Relaxed structures: P21/m PbTi3O7(001) on F-43m BAs(111)A

3 cells of PbTi3O7(001) on 8 of BAs(111)A, with [100] along [10-1]; the film is strained by +2.7% and +2.5% in the plane and −2.0% along its normal. The learned potential PET-MAD placed the film on the substrate, for up to three pairs of terminations. DFT then relaxed up to 6 Å on each side of the interface, with the rest of the substrate held and the rest of the film rigid, and the same atoms of each slab alone.

The interface (64 As, 64 B, 84 O, 12 Pb and 36 Ti atoms), relaxed in r2SCAN+rVV10:
260
Lattice="6.7606 0 0 0 11.7097 0 0 0 56" pbc="T T F"
B 6.76 1.955 6.8
B 3.38 7.81 6.8
As 3.384 3.907 7.268
As 0.004 9.762 7.268
As 5.11 0.999 7.549
As 1.73 6.854 7.549
As 1.657 1.001 7.554
As 0.003 3.866 7.556
As 5.038 6.856 7.554
As 3.383 9.721 7.556
B 1.773 4.835 8.15
B 5.154 10.69 8.15
B 3.383 2.045 8.15
B 4.994 4.836 8.151
B 0.003 7.9 8.15
B 1.613 10.69 8.151
B 0.006 1.957 8.553
B 3.386 7.812 8.553
As 3.384 1.963 10.282
As 1.699 4.877 10.282
As 5.066 4.878 10.283
As 0.004 7.818 10.282
As 1.685 10.733 10.283
As 5.08 10.732 10.282
As 0.002 1.953 10.492
As 3.382 7.808 10.492
B 3.382 0.001 10.983
B 1.716 2.942 11.029
B 5.048 2.944 11.03
B 3.382 5.826 11.03
B 0.002 5.855 10.983
B 1.667 8.799 11.03
B 5.096 8.797 11.029
B 0.002 11.681 11.03
As 0 0 13.087
As 3.38 0 13.087
As 1.69 2.927 13.087
As 5.07 2.927 13.087
As 0 5.855 13.087
As 3.38 5.855 13.087
As 1.69 8.782 13.087
As 5.07 8.782 13.087
B 1.69 0.976 13.777
B 5.07 0.976 13.777
B 0 3.903 13.777
B 3.38 3.903 13.777
B 1.69 6.831 13.777
B 5.07 6.831 13.777
B 0 9.758 13.777
B 3.38 9.758 13.777
As 1.69 0.976 15.847
As 5.07 0.976 15.847
As 0 3.903 15.847
As 3.38 3.903 15.847
As 1.69 6.831 15.847
As 5.07 6.831 15.847
As 0 9.758 15.847
As 3.38 9.758 15.847
B 0 1.952 16.537
B 3.38 1.952 16.537
B 1.69 4.879 16.537
B 5.07 4.879 16.537
B 0 7.807 16.537
B 3.38 7.807 16.537
B 1.69 10.734 16.537
B 5.07 10.734 16.537
As 0 1.952 18.607
As 3.38 1.952 18.607
As 1.69 4.879 18.607
As 5.07 4.879 18.607
As 0 7.807 18.607
As 3.38 7.807 18.607
As 1.69 10.734 18.607
As 5.07 10.734 18.607
B 0 0 19.297
B 3.38 0 19.297
B 1.69 2.927 19.297
B 5.07 2.927 19.297
B 0 5.855 19.297
B 3.38 5.855 19.297
B 1.69 8.782 19.297
B 5.07 8.782 19.297
As 0 0 21.367
As 3.38 0 21.367
As 1.69 2.927 21.367
As 5.07 2.927 21.367
As 0 5.855 21.367
As 3.38 5.855 21.367
As 1.69 8.782 21.367
As 5.07 8.782 21.367
B 1.69 0.976 22.057
B 5.07 0.976 22.057
B 0 3.903 22.057
B 3.38 3.903 22.057
B 1.69 6.831 22.057
B 5.07 6.831 22.057
B 0 9.758 22.057
B 3.38 9.758 22.057
As 5.068 0.956 24.135
As 3.369 3.884 24.143
As 1.696 6.798 24.118
As 5.053 6.842 24.085
As 0.006 9.747 24.066
As 1.674 1 24.178
As 6.737 3.897 24.151
As 3.367 9.767 24.155
B 0.003 7.798 24.706
B 5.038 4.921 24.761
B 3.368 7.801 24.787
B 1.647 10.74 24.816
B 5.105 10.694 24.809
B 3.41 1.935 24.876
B 6.7 1.954 24.884
B 1.677 4.851 24.854
As 5.024 5.092 26.818
As 0.064 7.72 26.782
As 5.496 10.576 26.837
As 3.371 7.944 26.86
As 1.241 10.825 26.935
As 3.498 1.961 26.972
As 6.559 2.011 26.982
As 1.71 4.65 27.03
B 1.653 8.912 27.019
B 0.091 5.747 27.069
B 1.605 2.693 27.64
B 5.054 3.3 27.691
B 5.164 8.673 27.658
B 5.069 0.609 27.8
Pb 3.31 6.019 28.885
O 5.181 8.367 29.017
O 5.082 3.627 29.07
O 5.047 0.439 29.158
Pb 2.276 2.212 29.909
Pb 2.37 10.038 30.197
Ti 5.96 4.074 30.669
Ti 5.953 8.079 30.694
O 0.96 0.136 30.834
Ti 5.897 0.259 30.779
O 0.974 4.029 30.827
O 5.665 6.117 30.828
O 0.962 8.286 30.861
O 5.577 10.053 30.968
O 5.747 2.158 31.088
O 3.062 9.988 32.329
O 5.134 4.171 32.418
O 3.124 6.122 32.38
O 5.09 8.061 32.412
O 4.991 0.246 32.504
O 3.112 2.283 32.6
Ti 4.869 6.102 32.725
Ti 4.883 2.223 32.826
Ti 4.882 10.012 32.782
Pb 1.777 4.232 33.089
Pb 1.798 7.979 33.189
Pb 1.827 0.364 33.293
O 0.103 2.14 33.52
O 0.073 6.178 33.498
O 0.037 10.039 33.506
O 4.633 6.089 34.698
O 4.606 9.988 34.707
O 4.678 2.207 34.761
Ti 6.624 2.239 35.301
Ti 6.624 6.142 35.301
Ti 6.624 10.046 35.301
O 1.841 2.222 35.526
O 1.841 6.125 35.526
O 1.841 10.028 35.526
O 6.547 0.249 35.672
O 6.547 4.152 35.672
O 6.547 8.056 35.672
Ti 3.474 2.155 36.218
Ti 3.474 6.058 36.218
Ti 3.474 9.961 36.218
O 3.726 0.234 36.647
O 3.726 4.138 36.647
O 3.726 8.041 36.647
O 5.673 2.201 37.152
O 5.673 6.104 37.152
O 5.673 10.007 37.152
Ti 5.921 0.283 37.576
Ti 5.921 4.187 37.576
Ti 5.921 8.09 37.576
O 2.851 2.187 38.124
O 2.851 6.091 38.124
O 2.851 9.994 38.124
O 0.797 0.22 38.267
O 0.797 4.123 38.267
O 0.797 8.027 38.267
Ti 2.766 0.191 38.493
Ti 2.766 4.094 38.493
Ti 2.766 7.997 38.493
O 4.765 0.241 39.101
O 4.765 4.144 39.101
O 4.765 8.048 39.101
O 2.518 0.236 40.286
O 2.518 4.139 40.286
O 2.518 8.042 40.286
Pb 0.765 2.21 40.525
Pb 0.765 6.114 40.525
Pb 0.765 10.017 40.525
Ti 4.428 0.285 41.051
Ti 4.428 4.189 41.051
Ti 4.428 8.092 41.051
O 4.206 2.183 41.316
O 4.206 6.087 41.316
O 4.206 9.99 41.316
O 6.228 0.21 41.492
O 6.228 4.113 41.492
O 6.228 8.017 41.492
O 1.606 2.234 42.7
O 1.606 6.138 42.7
O 1.606 10.041 42.7
O 3.623 0.255 42.874
O 3.623 4.158 42.874
O 3.623 8.061 42.874
Ti 3.408 2.144 43.137
Ti 3.408 6.047 43.137
Ti 3.408 9.95 43.137
Pb 0.309 0.209 43.67
Pb 0.309 4.112 43.67
Pb 0.309 8.015 43.67
O 5.314 2.208 43.908
O 5.314 6.111 43.908
O 5.314 10.015 43.908
O 3.136 2.182 45.115
O 3.136 6.085 45.115
O 3.136 9.988 45.115
Ti 5.079 2.207 45.734
Ti 5.079 6.11 45.734
Ti 5.079 10.013 45.734
O 0.287 2.191 45.799
O 0.287 6.094 45.799
O 0.287 9.997 45.799
O 5.097 0.237 46.151
O 5.097 4.141 46.151
O 5.097 8.044 46.151
Ti 1.873 2.187 46.496
Ti 1.873 6.09 46.496
Ti 1.873 9.993 46.496
O 2.021 0.235 46.839
O 2.021 4.138 46.839
O 2.021 8.042 46.839
O 4.501 2.19 47.659
O 4.501 6.094 47.659
O 4.501 9.997 47.659
Ti 4.78 0.237 48.147
Ti 4.78 4.14 48.147
Ti 4.78 8.043 48.147
O 1.517 2.187 48.39
O 1.517 6.09 48.39
O 1.517 9.993 48.39
Ti 1.569 0.233 48.647
Ti 1.569 4.136 48.647
Ti 1.569 8.04 48.647
O 6.379 0.24 48.919
O 6.379 4.143 48.919
O 6.379 8.046 48.919
O 3.259 0.24 49.291
O 3.259 4.143 49.291
O 3.259 8.046 49.291

The strained slab of P21/m PbTi3O7(001) alone (84 O, 12 Pb and 36 Ti atoms), relaxed in r2SCAN+rVV10:
132
Lattice="6.7606 0 0 0 11.7097 0 0 0 33.6" pbc="T T F"
O 4.449 0.235 6.927
O 4.449 4.134 6.927
O 4.451 8.039 6.924
Pb 3.116 2.186 7.21
Pb 3.121 6.088 7.21
Pb 3.122 9.992 7.21
O 0.86 0.232 8.171
Ti 5.819 0.232 8.179
O 0.86 4.136 8.171
Ti 5.819 4.134 8.179
O 0.86 8.039 8.171
Ti 5.819 8.038 8.178
O 5.553 2.184 8.378
O 5.55 6.087 8.377
O 5.55 9.991 8.376
O 3.084 2.188 9.556
O 3.083 6.091 9.556
O 3.083 9.995 9.557
O 5.066 0.233 9.949
O 5.066 4.136 9.949
O 5.065 8.039 9.948
Ti 4.832 2.183 10.205
Ti 4.831 6.086 10.205
Ti 4.831 9.989 10.205
Pb 1.674 0.236 10.335
Pb 1.674 4.139 10.335
Pb 1.674 8.043 10.335
O 0.008 2.191 10.89
O 0.008 6.094 10.89
O 0.008 9.997 10.889
O 4.548 2.175 12.091
O 4.548 6.079 12.091
O 4.548 9.982 12.091
Ti 6.552 2.215 12.691
Ti 6.552 6.119 12.691
Ti 6.552 10.022 12.691
O 1.769 2.198 12.915
O 1.769 6.102 12.915
O 1.769 10.005 12.915
O 6.474 0.226 13.061
O 6.474 4.129 13.061
O 6.474 8.032 13.061
Ti 3.401 2.131 13.608
Ti 3.401 6.034 13.608
Ti 3.401 9.938 13.608
O 3.653 0.211 14.036
O 3.653 4.114 14.036
O 3.653 8.017 14.036
O 5.6 2.177 14.541
O 5.6 6.08 14.541
O 5.6 9.984 14.541
Ti 5.849 0.26 14.965
Ti 5.849 4.163 14.965
Ti 5.849 8.066 14.965
O 2.778 2.164 15.513
O 2.778 6.067 15.513
O 2.778 9.97 15.513
O 0.725 0.197 15.656
O 0.725 4.1 15.656
O 0.725 8.003 15.656
Ti 2.694 0.167 15.882
Ti 2.694 4.07 15.882
Ti 2.694 7.973 15.882
O 4.692 0.218 16.49
O 4.692 4.121 16.49
O 4.692 8.024 16.49
O 2.445 0.212 17.675
O 2.445 4.116 17.675
O 2.445 8.019 17.675
Pb 0.693 2.187 17.914
Pb 0.693 6.09 17.914
Pb 0.693 9.993 17.914
Ti 4.356 0.262 18.44
Ti 4.356 4.165 18.44
Ti 4.356 8.068 18.44
O 4.134 2.16 18.706
O 4.134 6.063 18.706
O 4.134 9.966 18.706
O 6.156 0.186 18.881
O 6.156 4.09 18.881
O 6.156 7.993 18.881
O 1.534 2.211 20.09
O 1.534 6.114 20.09
O 1.534 10.017 20.09
O 3.551 0.231 20.263
O 3.551 4.134 20.263
O 3.551 8.037 20.263
Ti 3.335 2.12 20.527
Ti 3.335 6.024 20.527
Ti 3.335 9.927 20.527
Pb 0.236 0.185 21.059
Pb 0.236 4.088 21.059
Pb 0.236 7.992 21.059
O 5.242 2.185 21.297
O 5.242 6.088 21.297
O 5.242 9.991 21.297
O 3.064 2.158 22.504
O 3.064 6.061 22.504
O 3.064 9.964 22.504
Ti 5.007 2.183 23.124
Ti 5.007 6.086 23.124
Ti 5.007 9.989 23.124
O 0.215 2.167 23.189
O 0.215 6.07 23.189
O 0.215 9.973 23.189
O 5.024 0.214 23.54
O 5.024 4.117 23.54
O 5.024 8.02 23.54
Ti 1.801 2.163 23.886
Ti 1.801 6.066 23.886
Ti 1.801 9.969 23.886
O 1.948 0.211 24.229
O 1.948 4.115 24.229
O 1.948 8.018 24.229
O 4.429 2.167 25.049
O 4.429 6.07 25.049
O 4.429 9.973 25.049
Ti 4.707 0.213 25.537
Ti 4.707 4.116 25.537
Ti 4.707 8.02 25.537
O 1.445 2.163 25.779
O 1.445 6.067 25.779
O 1.445 9.97 25.779
Ti 1.496 0.209 26.036
Ti 1.496 4.113 26.036
Ti 1.496 8.016 26.036
O 6.307 0.216 26.308
O 6.307 4.12 26.308
O 6.307 8.023 26.308
O 3.187 0.216 26.681
O 3.187 4.119 26.681
O 3.187 8.023 26.681

The interface (64 As, 64 B, 84 O, 12 Pb and 36 Ti atoms), relaxed in r2SCAN+rVV10:
260
Lattice="6.7606 0 0 0 11.7097 0 0 0 56" pbc="T T F"
B 6.76 1.955 6.899
B 3.38 7.81 6.899
As 3.384 3.907 7.367
As 0.004 9.762 7.367
As 5.11 0.999 7.648
As 1.73 6.854 7.648
As 1.657 1.001 7.653
As 0.003 3.866 7.655
As 5.038 6.856 7.653
As 3.383 9.721 7.655
B 3.383 2.045 8.25
B 1.773 4.835 8.249
B 0.003 7.9 8.25
B 5.154 10.69 8.249
B 4.994 4.836 8.25
B 1.613 10.69 8.25
B 0.006 1.957 8.652
B 3.386 7.812 8.652
As 3.384 1.963 10.381
As 1.699 4.877 10.381
As 5.066 4.878 10.382
As 0.004 7.818 10.381
As 1.685 10.733 10.382
As 5.08 10.732 10.381
As 0.002 1.953 10.591
As 3.382 7.808 10.591
B 3.382 0.001 11.083
B 1.716 2.942 11.129
B 5.048 2.944 11.129
B 3.382 5.826 11.129
B 0.002 5.855 11.083
B 1.667 8.799 11.129
B 5.096 8.797 11.129
B 0.002 11.681 11.129
As 0 0 13.186
As 3.38 0 13.186
As 1.69 2.927 13.186
As 5.07 2.927 13.186
As 0 5.855 13.186
As 3.38 5.855 13.186
As 1.69 8.782 13.186
As 5.07 8.782 13.186
B 1.69 0.976 13.876
B 5.07 0.976 13.876
B 0 3.903 13.876
B 3.38 3.903 13.876
B 1.69 6.831 13.876
B 5.07 6.831 13.876
B 0 9.758 13.876
B 3.38 9.758 13.876
As 1.69 0.976 15.946
As 5.07 0.976 15.946
As 0 3.903 15.946
As 3.38 3.903 15.946
As 1.69 6.831 15.946
As 5.07 6.831 15.946
As 0 9.758 15.946
As 3.38 9.758 15.946
B 0 1.952 16.636
B 3.38 1.952 16.636
B 1.69 4.879 16.636
B 5.07 4.879 16.636
B 0 7.807 16.636
B 3.38 7.807 16.636
B 1.69 10.734 16.636
B 5.07 10.734 16.636
As 0 1.952 18.706
As 3.38 1.952 18.706
As 1.69 4.879 18.706
As 5.07 4.879 18.706
As 0 7.807 18.706
As 3.38 7.807 18.706
As 1.69 10.734 18.706
As 5.07 10.734 18.706
B 0 0 19.396
B 3.38 0 19.396
B 1.69 2.927 19.396
B 5.07 2.927 19.396
B 0 5.855 19.396
B 3.38 5.855 19.396
B 1.69 8.782 19.396
B 5.07 8.782 19.396
As 0 0 21.466
As 3.38 0 21.466
As 1.69 2.927 21.466
As 5.07 2.927 21.466
As 0 5.855 21.466
As 3.38 5.855 21.466
As 1.69 8.782 21.466
As 5.07 8.782 21.466
B 1.69 0.976 22.156
B 5.07 0.976 22.156
B 0 3.903 22.156
B 3.38 3.903 22.156
B 1.69 6.831 22.156
B 5.07 6.831 22.156
B 0 9.758 22.156
B 3.38 9.758 22.156
As 1.694 0.971 24.199
As 5.047 0.997 24.161
As 3.35 3.917 24.246
As 6.753 3.912 24.229
As 0.007 9.749 24.218
As 3.392 9.761 24.234
As 1.728 6.839 24.294
As 5.093 6.822 24.254
B 6.743 1.932 24.811
B 5.08 10.772 24.835
B 3.37 1.961 24.891
B 0.022 7.803 24.927
B 1.693 10.729 24.903
B 1.654 4.88 25.026
B 5.05 4.855 24.951
B 3.452 7.831 25.028
As 6.669 1.775 26.801
As 5.221 10.985 26.872
As 3.301 1.965 27.001
As 4.962 4.805 27
As 0.093 7.827 26.987
As 1.691 10.756 27.023
As 1.532 4.717 27.141
As 3.569 8.052 27.138
B 3.414 11.702 27.181
B 1.522 2.705 27.679
B 5.114 2.788 27.723
B 1.77 8.772 27.679
B 6.503 5.889 27.832
B 5.424 9.085 27.811
O 5.437 2.523 29.057
O 5.831 9.464 29.112
O 6.299 5.949 29.235
Ti 1.331 9.817 29.657
Ti 1.427 2.05 29.839
O 3.269 5.921 29.947
O 1.018 0.133 30.016
O 3.159 9.897 29.999
Ti 1.347 5.924 30.05
O 3.155 1.993 30.219
O 1.187 4.011 30.226
O 1.22 7.825 30.205
Ti 4.909 2.079 30.733
Ti 4.837 5.962 30.712
Ti 4.805 9.862 30.694
O 5.108 0.079 31.062
O 5.109 7.855 31.143
O 5.15 4.049 31.199
O 0.181 2.042 31.516
O 0.272 9.848 31.506
O 0.453 5.936 31.718
Ti 0.542 0.06 31.949
Ti 0.583 7.989 32.045
Ti 0.54 3.937 32.078
O 2.183 0.096 32.638
O 4.252 2.043 32.648
O 4.183 5.953 32.571
O 4.25 9.848 32.573
O 2.186 3.903 32.768
O 2.202 7.996 32.766
Ti 4.177 0.115 32.965
Ti 4.141 3.982 32.971
Ti 4.177 7.909 32.968
O 6.161 0.073 33.526
O 6.164 3.978 33.594
O 6.162 7.902 33.568
O 3.928 0.099 34.751
O 3.928 4.003 34.751
O 3.928 7.906 34.751
Pb 2.176 2.028 34.991
Pb 2.176 5.931 34.991
Pb 2.176 9.835 34.991
Ti 5.839 0.05 35.517
Ti 5.839 3.953 35.517
Ti 5.839 7.857 35.517
O 5.616 2.055 35.782
O 5.616 5.958 35.782
O 5.616 9.861 35.782
O 0.878 0.125 35.958
O 0.878 4.029 35.958
O 0.878 7.932 35.958
O 3.017 2.004 37.166
O 3.017 5.908 37.166
O 3.017 9.811 37.166
O 5.034 0.081 37.34
O 5.034 3.984 37.34
O 5.034 7.887 37.34
Ti 4.818 2.095 37.603
Ti 4.818 5.998 37.603
Ti 4.818 9.901 37.603
Pb 1.719 0.127 38.135
Pb 1.719 4.03 38.135
Pb 1.719 7.933 38.135
O 6.725 2.03 38.374
O 6.725 5.934 38.374
O 6.725 9.837 38.374
O 4.482 2.048 39.559
O 4.482 5.951 39.559
O 4.482 9.854 39.559
Ti 6.469 2 40.165
Ti 6.469 5.903 40.165
Ti 6.469 9.806 40.165
O 1.686 2.017 40.389
O 1.686 5.92 40.389
O 1.686 9.823 40.389
O 6.391 0.086 40.535
O 6.391 3.989 40.535
O 6.391 7.893 40.535
Ti 3.319 2.084 41.082
Ti 3.319 5.987 41.082
Ti 3.319 9.89 41.082
O 3.571 0.101 41.51
O 3.571 4.004 41.51
O 3.571 7.908 41.51
O 5.518 2.038 42.016
O 5.518 5.941 42.016
O 5.518 9.844 42.016
Ti 5.766 0.052 42.44
Ti 5.766 3.955 42.44
Ti 5.766 7.858 42.44
O 2.696 2.051 42.987
O 2.696 5.955 42.987
O 2.696 9.858 42.987
O 0.642 0.115 43.13
O 0.642 4.018 43.13
O 0.642 7.922 43.13
Ti 2.611 0.145 43.356
Ti 2.611 4.048 43.356
Ti 2.611 7.951 43.356
O 4.624 0.1 43.953
O 4.624 4.003 43.953
O 4.624 7.906 43.953
O 2.401 0.118 45.152
O 2.401 4.021 45.152
O 2.401 7.924 45.152
Pb 0.723 2.047 45.719
Pb 0.723 5.951 45.719
Pb 0.723 9.854 45.719
Ti 4.34 0.094 45.84
Ti 4.34 3.997 45.84
Ti 4.34 7.9 45.84
O 4.111 2.058 46.094
O 4.111 5.961 46.094
O 4.111 9.864 46.094
O 6.089 0.109 46.496
O 6.089 4.012 46.496
O 6.089 7.915 46.496
O 3.596 0.104 47.654
O 3.596 4.007 47.654
O 3.596 7.91 47.654
O 1.544 2.052 47.879
Ti 3.345 2.055 47.869
O 1.544 5.956 47.879
Ti 3.345 5.958 47.869
O 1.544 9.859 47.879
Ti 3.345 9.861 47.869
Pb 6.037 0.106 48.84
Pb 6.037 4.009 48.84
Pb 6.037 7.912 48.84
O 4.695 2.055 49.129
O 4.695 5.959 49.129
O 4.695 9.862 49.129

The strained slab of P21/m PbTi3O7(001) alone (84 O, 12 Pb and 36 Ti atoms), relaxed in r2SCAN+rVV10:
132
Lattice="6.7606 0 0 0 11.7097 0 0 0 33.6" pbc="T T F"
O 5.97 2.055 6.912
O 5.97 5.958 6.913
O 5.97 9.861 6.912
O 2.87 2.054 7.305
O 2.871 5.958 7.305
O 2.871 9.862 7.305
Ti 0.895 2.055 7.547
Ti 0.895 5.958 7.547
Ti 0.895 9.861 7.546
O 0.961 0.102 7.811
O 0.961 4.006 7.811
O 0.96 7.909 7.81
Ti 4.458 2.055 8.071
Ti 4.458 5.958 8.071
Ti 4.458 9.861 8.071
O 4.746 0.104 8.561
O 4.746 4.007 8.561
O 4.747 7.91 8.561
O 0.45 2.054 9.355
O 0.45 5.957 9.355
O 0.449 9.861 9.355
Ti 0.611 0.103 9.706
Ti 0.611 4.006 9.706
Ti 0.611 7.91 9.707
O 4.149 2.056 10.061
O 4.149 5.959 10.061
O 4.149 9.863 10.061
O 2.192 0.106 10.406
O 2.192 4.009 10.406
O 2.192 7.913 10.406
Ti 4.174 0.1 10.481
Ti 4.175 4.004 10.481
Ti 4.174 7.907 10.481
O 6.102 0.095 11.094
O 6.102 3.999 11.094
O 6.102 7.902 11.094
O 3.916 0.106 12.308
O 3.916 4.009 12.308
O 3.916 7.912 12.308
Pb 2.163 2.035 12.547
Pb 2.163 5.938 12.547
Pb 2.163 9.841 12.547
Ti 5.826 0.057 13.073
Ti 5.826 3.96 13.073
Ti 5.826 7.863 13.073
O 5.604 2.062 13.339
O 5.604 5.965 13.339
O 5.604 9.868 13.339
O 0.866 0.132 13.514
O 0.866 4.035 13.514
O 0.866 7.938 13.514
O 3.005 2.011 14.723
O 3.005 5.914 14.723
O 3.005 9.817 14.723
O 5.021 0.087 14.896
O 5.021 3.991 14.896
O 5.021 7.894 14.896
Ti 4.806 2.101 15.16
Ti 4.806 6.005 15.16
Ti 4.806 9.908 15.16
Pb 1.707 0.133 15.692
Pb 1.707 4.036 15.692
Pb 1.707 7.939 15.692
O 6.712 2.037 15.93
O 6.712 5.94 15.93
O 6.712 9.843 15.93
O 4.47 2.054 17.116
O 4.47 5.957 17.116
O 4.47 9.861 17.116
Ti 6.457 2.006 17.722
Ti 6.457 5.909 17.722
Ti 6.457 9.812 17.722
O 1.674 2.023 17.946
O 1.674 5.926 17.946
O 1.674 9.83 17.946
O 6.379 0.093 18.092
O 6.379 3.996 18.092
O 6.379 7.899 18.092
Ti 3.306 2.091 18.639
Ti 3.306 5.994 18.639
Ti 3.306 9.897 18.639
O 3.558 0.108 19.067
O 3.558 4.011 19.067
O 3.558 7.914 19.067
O 5.505 2.044 19.573
O 5.505 5.948 19.573
O 5.505 9.851 19.573
Ti 5.754 0.058 19.996
Ti 5.754 3.962 19.996
Ti 5.754 7.865 19.996
O 2.683 2.058 20.544
O 2.683 5.961 20.544
O 2.683 9.864 20.544
O 0.63 0.122 20.687
O 0.63 4.025 20.687
O 0.63 7.928 20.687
Ti 2.599 0.151 20.913
Ti 2.599 4.054 20.913
Ti 2.599 7.958 20.913
O 4.611 0.106 21.51
O 4.611 4.01 21.51
O 4.611 7.913 21.51
O 2.389 0.124 22.709
O 2.389 4.027 22.709
O 2.389 7.93 22.709
Pb 0.71 2.054 23.275
Pb 0.71 5.957 23.275
Pb 0.71 9.86 23.275
Ti 4.328 0.1 23.397
Ti 4.328 4.004 23.397
Ti 4.328 7.907 23.397
O 4.099 2.064 23.651
O 4.099 5.967 23.651
O 4.099 9.871 23.651
O 6.077 0.115 24.053
O 6.077 4.018 24.053
O 6.077 7.922 24.053
O 3.584 0.11 25.211
O 3.584 4.014 25.211
O 3.584 7.917 25.211
O 1.532 2.059 25.436
Ti 3.332 2.061 25.426
O 1.532 5.962 25.436
Ti 3.332 5.965 25.426
O 1.532 9.865 25.436
Ti 3.332 9.868 25.426
Pb 6.025 0.112 26.397
Pb 6.025 4.016 26.397
Pb 6.025 7.919 26.397
O 4.682 2.062 26.686
O 4.682 5.965 26.686
O 4.682 9.868 26.686
